Relaxed point defects in RbZr2Ir3As2Pd2Al2 (P-3m1)

Each is one defect in a periodic cell, named by the atoms that it adds and removes. Nearby atoms may have rearranged, and its site needn't be the most stable one. Unless it was free, the lattice is the bulk crystal's, which may come from another functional.

One interstitial He atom (Al6As6HeIr9Pd6Rb3Zr6), relaxed in r2SCAN with the lattice free:
37
Lattice="-6.4691 -3.7349 0 6.4691 -3.7349 0 0 0 14.2523" pbc="T T T"
Rb -2.273 -3.667 0.002
Rb 2.273 -3.667 0.002
Rb 0 -0.135 0.002
He 0 -4.98 0.117
Pd -2.153 -6.223 2.622
Pd 2.153 -6.223 2.622
Pd 0 -2.493 2.622
As 0 -4.98 2.92
As -2.156 -1.245 2.877
As 2.156 -1.245 2.877
Zr -2.158 -3.734 4.266
Zr 2.158 -3.734 4.266
Zr 0 -0.002 4.266
Ir 0 -4.98 5.504
Ir -2.156 -1.245 5.493
Ir 2.156 -1.245 5.493
Al -4.312 -2.49 6.204
Al 0 -2.489 6.204
Al 4.312 -2.49 6.204
Ir -2.156 -3.735 7.132
Ir 2.156 -3.735 7.132
Ir 0 0 7.132
Al 0 -4.98 8.07
Al -2.156 -1.245 8.059
Al 2.156 -1.245 8.059
Ir -4.313 -2.49 8.768
Ir 0 -2.49 8.768
Ir 4.313 -2.49 8.768
Zr -2.159 -3.734 9.996
Zr 2.159 -3.734 9.996
Zr 0 -0.003 9.996
As -2.156 -6.224 11.384
As 2.156 -6.224 11.384
As 0 -2.491 11.384
Pd 0 -4.98 11.594
Pd -2.156 -1.245 11.644
Pd 2.156 -1.245 11.644
